Relaxed surfaces of Sr6Nb2O11 (P1)

Miller indices refer to the conventional cell with roughly a = 6.0 Å, b = 6.0 Å, c = 19.8 Å, alpha = 97.3°, beta = 90.4°, gamma = 119.7°. A slab's termination, or an adsorbate's site, needn't be the most stable one. Unless it was free, the lattice is the bulk crystal's, which may come from another functional.

A (2-10) slab (16 Nb, 88 O and 48 Sr atoms), relaxed in r2SCAN with the first 62 atoms held:
152
Lattice="10.3498 0 0 3.1687 19.0367 0 0 0 27.4307" pbc="T T F"
O 12.337 13.171 11.673
Nb 6.734 16.73 11.693
O 5.301 3.612 11.764
Sr 3.605 8.728 11.824
Sr 7.136 9.284 11.926
Sr 10.414 11.172 11.994
Nb 3.534 11.963 11.995
Sr 10.475 14.649 11.982
Sr 6.949 12.772 12.057
Sr 3.611 15.204 12.139
Sr 13.373 18.804 12.087
Sr 3.397 1.645 12.232
Nb 6.853 2.439 12.237
Sr 10.303 3.256 12.213
Sr 9.889 18.23 12.194
Sr 3.478 5.125 12.35
Sr 6.78 5.686 12.314
Nb 10.785 7.203 12.299
O 9.697 8.73 12.257
O 5.135 10.759 12.356
O 6.212 15.179 12.605
O 8.371 1.207 12.703
O 11.916 16.699 12.689
O 7.24 18.245 12.675
O 2.361 10.714 13.036
O 2.157 7.164 13.283
O 8.231 10.905 13.335
O 5.679 1.41 13.457
O 1.232 1.184 13.644
O 3.953 13.033 13.645
O 6.763 7.706 13.745
O 7.356 3.633 13.787
O 9.878 13.114 13.839
O 2.856 3.503 14.034
O 10.036 6.682 14.064
O 5.049 5.633 14.344
O 3.474 16.162 14.443
O 10.014 17.229 14.46
O 7.168 13.126 14.645
O 10.482 3.568 14.736
Nb 11.915 16.685 14.665
Sr 8.786 8.684 14.796
Sr 1.968 9.239 14.898
Sr 5.246 11.127 14.966
Nb 8.715 11.919 14.967
Sr 12.13 12.727 15.029
Sr 5.306 14.604 14.954
Sr 8.792 15.159 15.111
Sr 8.205 18.76 15.059
Sr 8.578 1.6 15.204
Nb 1.685 2.394 15.209
Sr 5.135 3.211 15.185
O 4.528 8.685 15.229
Sr 4.721 18.186 15.166
Sr 8.66 5.08 15.322
Sr 1.611 5.641 15.286
Nb 5.617 7.158 15.271
O 10.316 10.714 15.328
O 11.393 15.135 15.577
O 12.421 18.2 15.647
O 3.202 1.162 15.675
O 6.747 16.654 15.661
O 0.724 1.249 8.042
O 3.77 12.487 7.974
O 2.68 3.714 8.147
O 6.324 8.477 8.133
O 9.773 13.208 8.094
O 10.19 17.29 8.076
O 3.165 16.464 8.176
O 10.263 7.199 8.495
Sr 4.94 14.266 8.646
O 5.848 5.495 8.67
Sr 8.566 8.829 8.716
Sr 5.009 10.708 8.9
O 7.184 13.399 8.871
Nb 11.831 16.819 8.883
Sr 1.621 9.052 8.965
Sr 8.765 15.341 8.966
Nb 1.621 2.504 9.111
Sr 12.079 12.728 9.086
Sr 8.304 18.846 9.099
O 10.391 3.694 9.186
O 3.94 8.242 9.213
Nb 8.685 12.214 9.241
Sr 4.695 18.309 9.17
Sr 1.597 5.682 9.273
Nb 5.604 7.216 9.33
O 10.147 10.79 9.329
Sr 8.912 1.683 9.446
Sr 4.707 3.451 9.43
Sr 8.685 5.438 9.361
O 3.281 1.227 9.463
O 6.831 16.948 9.659
O 11.335 15.277 9.761
O 7.416 10.796 9.861
O 12.143 18.236 10.031
O 7.356 7.348 10.328
O 2.963 10.835 10.425
O 6.377 1.202 10.608
O 0.653 1.411 10.685
O 2.402 3.64 10.828
O 1.611 7.694 10.859
O 9.119 13.013 10.876
O 4.635 13.192 10.899
O 7.988 3.517 11.018
O 4.929 6.775 11.204
O 10.16 5.666 11.445
O 8.645 16.212 11.392
O 4.843 17.228 11.422
O 7.555 10.679 16.061
O 3.039 10.969 16.14
O 7.3 7.101 16.273
O 0.554 1.401 16.498
O 9.24 13.033 16.571
O 1.532 7.692 16.691
O 6.079 1.162 16.765
O 7.841 3.479 16.779
O 2.178 3.666 16.839
O 4.611 13.13 16.95
O 4.822 6.59 17.146
O 4.8 17.123 17.421
O 9.981 5.649 17.539
O 8.667 16.113 17.457
Nb 6.745 16.625 17.634
Nb 3.446 11.689 17.809
Sr 7.026 12.849 17.843
Sr 3.609 8.559 17.921
Sr 10.623 14.744 17.941
Sr 3.879 1.455 17.989
Sr 9.965 3.177 17.997
O 5.291 3.611 18.006
Sr 10.364 11.078 18.007
Sr 13.204 18.463 17.958
Sr 6.975 5.44 18.103
Nb 10.831 7.192 18.147
O 12.479 13.111 18.103
Sr 7.3 9.56 18.23
O 5.048 10.656 18.228
O 8.441 1.134 18.29
Sr 3.444 5.001 18.301
Sr 3.711 15.12 18.296
Nb 6.915 2.324 18.414
O 9.626 8.543 18.462
O 7.235 18.18 18.512
Sr 9.779 18.174 18.477
O 6.207 15.092 18.557
O 11.948 16.577 18.594
O 2.332 10.431 18.696
O 8.32 11.36 19.029
O 1.907 6.81 19.265
O 7.839 3.642 19.414
O 5.858 1.277 19.512

A (001) slab (4 Nb, 22 O and 12 Sr atoms), relaxed in r2SCAN with the first 19 atoms held:
38
Lattice="5.9447 0 0 -2.9612 5.1749 0 0 0 33.8854" pbc="T T F"
Sr 3.014 5.05 13.065
Sr 2.858 1.564 13.622
O -0.575 4.14 13.605
O 0.569 1.706 14.615
Nb 0.359 3.615 15.142
O 2.335 3.61 15.126
O 3.537 0.341 15.683
Sr -0.127 0.461 16.649
O -0.602 3.111 16.671
Sr 2.964 2.151 17.222
O 1.426 0.778 18.661
O 2.375 3.986 18.67
O 4.591 1.505 18.885
Sr -0.121 3.785 19.101
Nb -0.121 0.328 19.895
Sr 2.891 2.053 20.711
O -1.893 4.329 20.986
O 0.372 1.879 21.061
O 1.329 5.003 21.113
Sr -0.05 3.363 7.884
O 4.599 1.987 9.216
O 1.809 2.915 9.185
O -0.567 5.154 9.261
Sr 2.913 5.096 9.783
Nb 2.92 1.645 10.261
Sr -0.077 3.392 11.288
O 4.088 0.505 11.5
O 1.335 1.259 11.463
O 3.327 3.201 11.474
Sr -0.205 3.703 22.561
O 3.788 2.197 23.166
Sr -0.149 0.392 23.314
O 1.081 2.378 24.103
O -0.979 5.04 24.501
Nb 2.853 1.603 24.711
O 4.372 0.501 25.293
Sr 0.492 3.62 26.025
O 2.707 2.627 26.242

A (2-10) slab (16 Nb, 88 O and 48 Sr atoms), relaxed in r2SCAN with the first 65 atoms held:
152
Lattice="10.3002 0 0 -3.327 19.0385 0 0 0 27.5876" pbc="T T F"
O 6.561 1.379 11.832
O 5.533 5.616 11.785
O -0.117 7.132 11.756
O 4.545 8.681 11.817
O 0.245 10.677 11.855
O -2.557 15.132 12.043
Nb -1.486 16.669 12.058
Sr 4.819 18.177 12.073
Sr 1.503 18.75 12.057
Sr 1.341 1.587 12.233
Sr 4.816 3.197 12.25
Nb 8.218 2.381 12.251
Sr 8.157 5.629 12.268
Sr 1.891 8.664 12.299
Sr 5.164 11.109 12.337
Sr 1.325 5.066 12.407
Sr -1.583 9.218 12.428
Nb 1.749 11.9 12.365
Sr -1.745 12.709 12.376
Sr 5.249 14.584 12.428
Sr 1.705 15.139 12.545
O -0.465 3.463 12.691
Nb 5.033 7.136 12.761
O 3.324 13.069 12.822
O 3.124 6.637 12.989
O 6.935 7.655 12.995
O -2.063 18.179 13.007
O 2.907 17.185 13.302
O 7.143 3.574 13.478
O 0.544 12.97 13.567
O -0.345 16.111 13.592
O 2.725 3.519 13.672
O 8.558 1.125 13.782
O 2.223 10.67 13.916
O 6.43 13.073 13.866
O 4.19 1.11 14.046
O 8.067 10.826 14.102
O 5.386 16.612 14.055
O 5.043 7.071 14.742
O 1.421 1.318 14.818
O 0.393 5.556 14.771
O -0.595 8.621 14.803
O 5.405 10.616 14.841
O 2.604 15.072 15.029
Nb 3.675 16.608 15.044
Sr 6.663 18.689 15.043
Sr -0.321 18.116 15.059
Sr 6.501 1.527 15.219
Nb 3.078 2.32 15.237
Sr -0.324 3.137 15.236
Sr 3.017 5.568 15.254
Sr 7.051 8.603 15.285
Sr 0.024 11.049 15.323
Sr 6.486 5.005 15.393
Sr 3.578 9.158 15.414
Nb 6.91 11.84 15.351
Sr 3.415 12.649 15.362
Sr 0.109 14.524 15.414
Sr 6.866 15.079 15.531
O 4.696 3.402 15.677
Nb -0.107 7.075 15.747
O -1.816 13.009 15.808
O 8.284 6.576 15.975
O 1.795 7.595 15.981
O 3.097 18.119 15.993
O 2.29 3.641 7.89
O 7.897 11.004 8.039
O 4.989 17.255 8.079
O 4.2 1.283 8.168
O 5.904 13.353 8.229
O 2.471 15.313 8.582
O 4.984 7.185 8.759
O 0.267 5.674 8.886
O -0.648 8.806 8.941
Sr 7.133 8.82 8.936
O 1.453 1.216 8.997
Sr 2.843 5.721 8.957
Nb 3.064 2.505 9.103
Nb 3.592 16.694 9.117
Sr 6.686 18.788 9.142
O 5.313 10.781 9.186
Nb 6.821 11.997 9.171
Sr -0.123 18.45 9.218
Sr 6.208 1.689 9.448
Sr -0.02 3.361 9.373
Sr 0.188 14.689 9.43
Sr 6.304 5.394 9.471
Sr 3.738 9.04 9.51
Sr -0.431 11.11 9.541
O 4.665 3.588 9.626
Sr 3.749 12.837 9.581
O -1.779 13.313 9.594
Sr 6.816 15.083 9.585
Nb -0.173 7.229 9.803
O 2.676 18.193 9.756
O 8.181 6.811 10.033
O 1.768 7.708 9.974
O -2.211 17.19 10.182
O 7.878 3.49 10.574
O 1.991 3.584 10.6
O 4.552 16.077 10.602
O 3.528 1.195 10.829
O 7.665 10.81 10.792
O 5.825 13.041 10.816
O 1.29 13.223 10.803
O 9.274 1.083 10.986
O 2.867 10.943 11.035
O 0.225 16.611 11.025
O -2.21 17.11 16.186
O 2.08 3.568 16.542
O 4.869 16.111 16.479
O 7.676 3.401 16.62
O 5.7 12.868 16.567
O 3.5 1.116 16.806
O 9.331 1.131 16.756
O 2.777 10.758 16.841
O 7.37 10.539 16.954
O 0.908 12.912 16.958
O 0.253 16.536 17.016
O 4.706 8.496 17.518
O 5.505 5.543 17.572
O -0.105 6.998 17.793
O 6.669 1.116 17.949
Sr 1.084 1.25 18.023
Sr 5.203 3.035 18.014
O 7.292 15.255 17.982
Nb -1.495 16.512 18.001
Sr 1.633 18.307 18.031
O 0.221 10.335 18.052
Sr 4.827 11.016 18.094
Sr 4.897 18.13 18.099
Nb 8.309 2.262 18.326
O -0.404 3.587 18.318
Sr 1.388 5.036 18.33
Sr 8.115 5.407 18.287
Sr 1.983 8.599 18.291
Sr -1.332 13.024 18.274
Sr 8.617 9.054 18.381
O 3.279 13.022 18.447
Sr 4.93 14.76 18.385
Nb 1.739 11.728 18.5
Nb 5.068 7.026 18.569
Sr 1.59 14.894 18.842
O 3.237 16.632 18.919
O -1.551 18.121 18.881
O -0.691 15.241 19.131
O 7.217 3.446 19.327
O 3.374 6.581 19.257
O 6.726 7.426 19.345
O 9.195 1.019 19.37
O 2.783 10.48 19.479
O 0.655 12.655 19.671

A (1-13) slab (12 Nb, 66 O and 36 Sr atoms), relaxed in r2SCAN with the first 38 atoms held:
114
Lattice="5.9622 0 0 -0.1778 23.7159 0 0 0 27.2422" pbc="T T F"
O 1.518 9.636 11.841
O 2.141 6.965 11.953
O 1.564 1.196 12.241
Nb 3.06 8.526 12.427
Sr 5.624 11.111 12.437
O 1.564 15.848 12.5
Sr 0.107 22.893 12.531
O 1.938 3.986 12.57
O 1.031 13.096 12.553
Nb 3.109 2.385 12.708
O 4.821 7.646 12.728
O 4.826 20.807 12.738
Nb 2.665 14.197 12.766
O 4.308 0.751 12.897
Sr 0.181 5.581 12.909
O 3.739 12.512 12.98
Nb 3.068 19.933 13.034
O 4.689 3.577 13.079
O 4.274 15.34 13.057
Sr 5.665 17.32 13.07
O 2.157 21.516 13.464
O 1.535 18.843 13.673
O 3.021 9.107 14.21
O 4.07 18.894 14.393
Sr 0.082 1.993 14.592
Sr 5.674 13.845 14.609
O 2.658 2.294 14.665
Sr 3.129 4.915 14.74
Sr 2.587 16.81 14.694
O 2.337 14.232 14.76
Sr 5.557 8.55 14.923
O 0.09 11.063 14.915
Sr 0.101 20.467 14.862
O 0.365 23.17 14.911
Sr 2.928 23.414 14.997
Sr 2.674 11.506 15.057
O 1.093 6.457 15.185
O 0.075 16.257 15.401
O 4.834 12.606 7.385
O 4.672 4.185 7.956
O 1.736 0.207 8.207
Sr 2.949 2.551 8.231
Sr 2.843 14.005 8.18
O 5.314 9.732 8.364
Sr 3.152 8.537 8.486
Nb 5.772 11.525 8.496
O 1.695 11.732 8.524
O 4.225 15.894 8.504
O 4.574 18.644 8.497
O 4.838 21.775 8.513
Sr 2.805 20.046 8.585
Nb 5.864 5.357 8.837
O 1.316 6.715 8.79
O 1.008 15.63 8.912
Nb 5.653 17.056 8.88
O 1.288 3.913 9.041
O 4.493 6.779 8.991
O 1.207 18.415 9.049
Nb 0.239 22.914 9.054
O 5.528 0.315 10.223
O 5.245 12.097 10.193
O 1.234 21.839 10.222
Sr 2.947 5.25 10.387
Sr 2.687 16.806 10.368
Sr 0.035 8.13 10.525
Sr 5.624 19.762 10.459
O 3.48 2.381 10.693
O 5.515 5.122 10.673
O 5.295 17.164 10.729
Sr 2.711 11.636 10.818
O 3.031 14.141 10.774
Sr 3.047 23.628 10.783
Sr 0.08 2.708 10.937
Sr 5.625 14.484 10.947
O 3.976 9.49 10.999
O 3.086 19.376 11.239
O 4.535 6.491 16.022
O 5.282 3.839 16.172
O 4.388 21.828 16.488
Nb 0.17 5.465 16.621
Sr 2.689 8.083 16.635
Sr 3.061 19.802 16.623
O 4.908 0.899 16.689
O 4.035 10.081 16.719
O 4.703 12.812 16.707
Nb 5.73 11.13 16.899
O 1.783 17.851 16.882
Nb -0.015 23.086 16.851
O 1.978 4.686 16.995
O 0.708 9.32 17.001
O 1.165 21.439 17.001
Sr 3.114 2.533 17.068
O 1.441 12.135 17.149
Nb 0.049 16.828 17.186
O 1.699 0.52 17.333
Sr 2.695 14.186 17.354
O 5.09 18.48 17.579
O 4.451 15.858 17.812
O 5.892 6.023 18.393
O 1.09 15.863 18.471
Sr 2.984 22.534 18.534
Sr 2.884 11.004 18.805
Sr 5.702 20.433 18.816
O 5.449 22.957 18.82
Sr 5.865 1.884 18.863
Sr 3.447 5.469 18.877
Sr 5.553 8.498 18.939
O 5.499 11.025 18.888
Sr 3.042 17.451 18.861
O 3.283 7.877 18.985
Sr 5.496 13.578 19.042
O 3.249 20.181 19.064
O 3.953 3.02 19.209
O 3.269 13.219 19.441

A (001) slab (16 Nb, 88 O and 48 Sr atoms), relaxed in r2SCAN with the first 76 atoms held:
152
Lattice="11.8893 0 0 -5.9225 10.3498 0 0 0 34.4345" pbc="T T F"
O 1.426 0.778 13.296
O 7.371 0.778 13.296
O 2.375 3.986 13.305
O 8.319 3.986 13.305
O -1.535 5.953 13.296
O 4.41 5.953 13.296
O -0.586 9.161 13.305
O 5.358 9.161 13.305
O 4.591 1.505 13.52
O 10.536 1.505 13.52
O 1.63 6.68 13.52
O 7.574 6.68 13.52
Sr -0.121 3.785 13.736
Sr 5.823 3.785 13.736
Sr -3.082 8.959 13.736
Sr 2.862 8.959 13.736
Nb -0.121 0.328 14.53
Nb 5.824 0.328 14.53
Nb -3.082 5.503 14.53
Nb 2.863 5.503 14.53
Sr 2.891 2.053 15.346
Sr 8.836 2.053 15.346
Sr -0.07 7.228 15.346
Sr 5.875 7.228 15.346
O -1.893 4.329 15.621
O 4.051 4.329 15.621
O -4.854 9.504 15.621
O 1.09 9.504 15.621
O 0.372 1.879 15.696
O 6.317 1.879 15.696
O 1.329 5.003 15.748
O 7.274 5.003 15.748
O -2.589 7.054 15.696
O 3.356 7.054 15.696
O -1.632 10.178 15.748
O 4.313 10.178 15.748
Sr -0.187 3.703 17.218
Sr 5.758 3.703 17.218
Sr -3.148 8.878 17.218
Sr 2.797 8.878 17.218
Sr -0.149 0.401 17.778
Sr 5.796 0.401 17.778
O 3.769 2.136 17.755
O 9.714 2.136 17.755
Sr -3.11 5.576 17.778
Sr 2.834 5.576 17.778
O 0.808 7.311 17.755
O 6.752 7.311 17.755
O 1.092 2.325 18.8
O 7.037 2.325 18.8
O -1.869 7.499 18.8
O 4.075 7.499 18.8
Nb 2.863 1.571 19.294
Nb 8.807 1.571 19.294
O -1.086 5.027 19.27
O 4.859 5.027 19.27
Nb -0.098 6.746 19.294
Nb 5.846 6.746 19.294
O -4.047 10.202 19.27
O 1.897 10.202 19.27
O 4.394 0.422 19.819
O 10.339 0.422 19.819
O 1.433 5.596 19.819
O 7.378 5.596 19.819
O 2.93 2.659 20.82
O 8.875 2.659 20.82
Sr 0.393 3.576 20.812
Sr 6.337 3.576 20.812
O -0.031 7.834 20.82
O 5.914 7.834 20.82
Sr -2.568 8.751 20.812
Sr 3.376 8.751 20.812
Sr 0.292 0.044 21.37
Sr 6.236 0.044 21.37
Sr -2.669 5.219 21.37
Sr 3.275 5.219 21.37
Sr 6.05 10.126 7.822
O 3.491 9.664 7.919
O -3.536 9.712 8.095
O -0.87 3.927 8.262
O 5.573 4.079 8.254
Sr -0.98 6.339 8.373
Sr 3.129 1.753 8.554
Sr 9.02 1.793 8.562
Sr 6.06 6.446 8.567
O -3.202 7.006 8.927
O 0.603 1.674 8.977
O 6.722 1.615 9.252
O 3.825 6.977 9.303
Nb 3.573 8.861 9.627
Nb 0.302 3.556 9.703
Nb -2.84 8.827 9.681
Nb 6.371 3.457 9.811
O -1.002 8.385 9.798
O 5.562 8.837 9.776
O 2.243 3.56 9.887
O 8.314 3.577 10.021
O 0.328 5.487 10.186
O 3.502 0.331 10.353
O 9.646 0.359 10.401
O 6.401 5.359 10.573
O 2.256 8.428 10.982
Sr 5.857 0.293 11.144
Sr 2.822 5.653 11.082
O 5.279 2.871 11.223
Sr 0.004 0.445 11.307
O -0.509 2.957 11.255
Sr -3.186 5.629 11.277
O -3.718 8.383 11.277
Sr 8.896 2.091 11.937
Sr 2.982 2.154 11.932
Sr 0.02 7.312 11.852
Sr 5.905 7.32 11.904
O 5.772 2.059 22.839
O 5.124 4.829 22.838
O 2.874 7.213 22.803
O -0.105 2.06 22.864
O -0.784 4.869 22.86
O -3.106 7.26 22.901
O -3.745 10.013 22.916
O 2.163 9.985 22.884
O 1.86 4.123 22.958
O 7.791 4.124 22.996
O -1.096 9.24 23.042
O 4.868 9.235 22.989
Sr 3.246 1.975 23.146
Sr 0.371 7.085 23.123
Sr 6.216 7.076 23.144
Sr 9.177 1.95 23.414
Nb 6.235 3.639 24.16
Nb 0.267 3.653 24.154
Nb -2.674 8.827 24.164
Nb 3.287 8.863 24.162
Sr 3.251 5.404 24.573
Sr 6.267 0.228 24.652
Sr 0.203 0.264 24.656
Sr -2.705 5.336 24.663
O -1.355 3.352 25.05
O 7.249 2.391 25.109
O 4.482 3.325 25.144
O 1.532 8.412 25.108
O 9.687 0.003 25.167
O 1.435 2.349 25.172
O 6.706 5.3 25.226
O 4.355 7.5 25.217
O -4.407 8.538 25.182
O 3.815 0.052 25.302
O 0.841 5.255 25.265
O -1.65 7.494 25.274
Sr 3.253 1.943 26.461
Sr 0.267 7.098 26.457
Sr 6.213 7.136 26.464
